Relaxed structures: P-3m1 SiTe2(01-11) on F-43m AlSb(110)

5 cells of SiTe2(01-11) on 5 of AlSb(110), with [1-213] along [1-1-2]; the film is strained by −1.4% and −4.4% in the plane and +2.6% along its normal. The learned potential PET-MAD placed the film on the substrate, for up to three pairs of terminations. DFT then relaxed up to 6 Å on each side of the interface, with the rest of the substrate held and the rest of the film rigid, and the same atoms of each slab alone.

The interface (55 Al, 55 Sb, 20 Si and 40 Te atoms), relaxed in r2SCAN+rVV10:
170
Lattice="4.3594 6.1652 0 -13.0783 12.3304 0 0 0 48" pbc="T T F"
Sb -6.543 7.9 6.621
Sb -2.184 7.9 6.621
Sb 2.176 7.9 6.621
Sb -10.903 14.065 6.621
Sb -6.543 14.065 6.621
Al -0.007 0.486 7.431
Al -4.366 6.652 7.431
Al -0.007 6.652 7.431
Al -8.726 12.817 7.431
Al -4.366 12.817 7.431
Al -2.177 3.056 8.949
Al -6.537 9.221 8.949
Al -2.177 9.221 8.949
Al -10.896 15.386 8.949
Al -6.537 15.386 8.949
Sb -4.357 4.606 9.087
Sb 0.002 4.606 9.087
Sb -8.717 10.772 9.087
Sb -4.357 10.772 9.087
Sb -8.717 16.937 9.087
Al -0.001 0.02 11.247
Al -4.36 6.186 11.247
Al -0.001 6.186 11.247
Sb -6.538 7.736 11.202
Sb -2.178 7.736 11.202
Sb 2.181 7.736 11.202
Al -8.72 12.351 11.247
Al -4.36 12.351 11.247
Sb -10.897 13.901 11.202
Sb -6.538 13.901 11.202
Al -2.18 3.083 13.404
Al 2.18 3.083 13.404
Sb -4.359 4.624 13.404
Sb 0 4.624 13.404
Al -6.539 9.248 13.404
Al -2.18 9.248 13.404
Sb -8.719 10.789 13.404
Sb -4.359 10.789 13.404
Al -6.539 15.413 13.404
Sb -8.719 16.954 13.404
Al 0 0 15.584
Al -4.359 6.165 15.584
Al 0 6.165 15.584
Sb -6.539 7.707 15.584
Sb -2.18 7.707 15.584
Sb 2.18 7.707 15.584
Al -8.719 12.33 15.584
Al -4.359 12.33 15.584
Sb -10.899 13.872 15.584
Sb -6.539 13.872 15.584
Al -2.18 3.083 17.764
Al 2.18 3.083 17.764
Sb -4.359 4.624 17.764
Sb 0 4.624 17.764
Al -6.539 9.248 17.764
Al -2.18 9.248 17.764
Sb -8.719 10.789 17.764
Sb -4.359 10.789 17.764
Al -6.539 15.413 17.764
Sb -8.719 16.954 17.764
Al 0 0 19.943
Al -4.359 6.165 19.943
Al 0 6.165 19.943
Sb -6.539 7.707 19.943
Sb -2.18 7.707 19.943
Sb 2.18 7.707 19.943
Al -8.719 12.33 19.943
Al -4.359 12.33 19.943
Sb -10.899 13.872 19.943
Sb -6.539 13.872 19.943
Al -2.18 3.083 22.123
Al 2.18 3.083 22.123
Sb -4.359 4.624 22.123
Sb 0 4.624 22.123
Al -6.539 9.248 22.123
Al -2.18 9.248 22.123
Sb -8.719 10.789 22.123
Sb -4.359 10.789 22.123
Al -6.539 15.413 22.123
Sb -8.719 16.954 22.123
Al 0.008 0.026 24.312
Al -0.06 6.116 24.331
Al -4.353 6.156 24.34
Sb -6.544 7.672 24.269
Sb -2.181 7.728 24.334
Sb 2.119 7.667 24.343
Al -8.718 12.349 24.27
Al -4.377 12.332 24.265
Sb -10.887 13.89 24.268
Sb -6.538 13.875 24.273
Sb -0.091 4.425 26.426
Al -6.63 9.204 26.431
Al -2.186 9.386 26.443
Sb -8.729 10.821 26.416
Sb -4.448 10.757 26.392
Al -6.509 15.419 26.438
Al -10.822 15.457 26.409
Sb -8.647 16.993 26.483
Al -2.306 2.975 26.584
Sb -4.353 4.704 26.629
Al -4.483 12.439 28.436
Sb 2.123 7.178 28.545
Sb -2.133 7.685 28.514
Al -8.647 12.486 28.492
Sb -10.768 14.096 28.619
Al -0.208 5.8 28.667
Al -4.57 6.504 28.654
Sb -6.778 7.925 28.732
Al -12.765 12.396 28.662
Sb -6.549 14.072 28.696
Te -4.824 10.514 30.404
Te -8.553 11.166 30.832
Te -1.004 4.785 31.051
Te -1.738 8.686 31.152
Te -4.528 6.117 31.311
Te 1.774 7.296 31.326
Te -12.305 12.032 31.297
Si -3.576 3.603 31.408
Si -0.09 2.262 31.589
Si -2.619 11.281 31.621
Te 2.327 3.415 31.702
Si -9.802 13.285 31.75
Si -6.117 12.371 31.763
Te -7.308 14.67 31.902
Te -3.694 13.697 32.017
Te 0.654 9.459 34.004
Te -2.836 10.612 34.105
Te -0.284 2.052 34.18
Te -6.341 11.748 34.25
Te -9.901 13.003 34.326
Si 2.195 3.191 34.528
Si -3.917 13.054 34.606
Si -7.44 14.232 34.595
Si -1.273 4.451 34.742
Si -4.768 5.65 34.727
Te 1.126 5.606 34.82
Te -2.367 6.823 34.753
Te -5.831 8.033 34.825
Te -9.356 9.256 34.896
Te -8.468 16.666 34.885
Te -1.46 3.962 37.285
Te -4.947 5.195 37.285
Te -4.075 12.593 37.285
Te -7.563 13.826 37.285
Te -11.05 15.059 37.285
Si 0.883 5.115 37.585
Si -2.605 6.348 37.585
Si -6.092 7.581 37.585
Si -5.22 14.98 37.585
Si -8.708 16.213 37.585
Te 3.498 6.407 37.755
Te 0.011 7.64 37.755
Te -3.477 8.873 37.755
Te -6.965 10.106 37.755
Te -10.452 11.339 37.755
Si 4.03 6.107 40.224
Si 0.542 7.34 40.224
Si -2.945 8.572 40.224
Si -6.433 9.806 40.224
Si -9.92 11.039 40.224
Te 0.354 4.846 40.333
Te -3.133 6.079 40.333
Te -6.621 7.312 40.333
Te -5.749 14.71 40.333
Te -9.236 15.944 40.333
Te -1.657 1.729 41.374
Te -0.785 9.127 41.374
Te -4.272 10.36 41.374
Te -7.76 11.593 41.374
Te -11.248 12.826 41.374

The strained slab of P-3m1 SiTe2(01-11) alone (20 Si and 40 Te atoms), relaxed in r2SCAN+rVV10:
60
Lattice="4.3594 6.1652 0 -13.0783 12.3304 0 0 0 25.6" pbc="T T F"
Te -3.282 9.575 6.993
Te -8.182 11.797 7.479
Te -12.114 12.88 7.461
Te -0.805 8.017 7.624
Te -9.38 15.689 7.82
Te -1.431 4.035 8.02
Te -4.01 13.428 8.033
Te -4.728 6.015 8.421
Te 1.578 6.363 8.37
Si -9.891 13.371 8.546
Si -2.751 11.302 8.615
Si -3.832 3.678 8.747
Si -0.868 1.697 8.817
Si -6.363 12.991 8.759
Te -6.882 15.482 8.972
Te -3.015 10.617 11.069
Te -6.416 11.933 11.068
Te -9.919 13.067 11.078
Te 0.465 9.292 11.241
Te -0.407 1.844 11.326
Si 2.032 3.136 11.807
Si -1.487 4.321 11.807
Si -4.94 5.595 11.788
Te -2.543 6.736 11.847
Si -4.035 13.031 11.841
Si -7.507 14.359 11.785
Te 0.922 5.52 11.928
Te -6.015 8.001 11.851
Te -9.43 9.285 11.96
Te -8.68 16.69 11.961
Te 1.859 2.651 14.381
Te -1.629 3.884 14.381
Te -5.116 5.117 14.381
Te -4.244 12.515 14.381
Te -7.732 13.748 14.381
Si 0.714 5.037 14.681
Si -2.773 6.27 14.681
Si -6.261 7.503 14.681
Si -5.389 14.901 14.681
Si -8.877 16.134 14.681
Te 3.329 6.329 14.852
Te -0.158 7.562 14.852
Te -3.646 8.795 14.852
Te -7.133 10.028 14.852
Te -10.621 11.261 14.852
Si 3.861 6.028 17.321
Si 0.374 7.261 17.321
Si -3.114 8.494 17.321
Si -6.602 9.727 17.321
Si -10.089 10.96 17.321
Te 0.186 4.768 17.429
Te -3.302 6.001 17.429
Te -6.79 7.234 17.429
Te -5.918 14.632 17.429
Te -9.405 15.865 17.429
Te 2.534 7.816 18.47
Te -0.954 9.049 18.47
Te -4.441 10.282 18.47
Te -7.929 11.515 18.47
Te -11.416 12.748 18.47
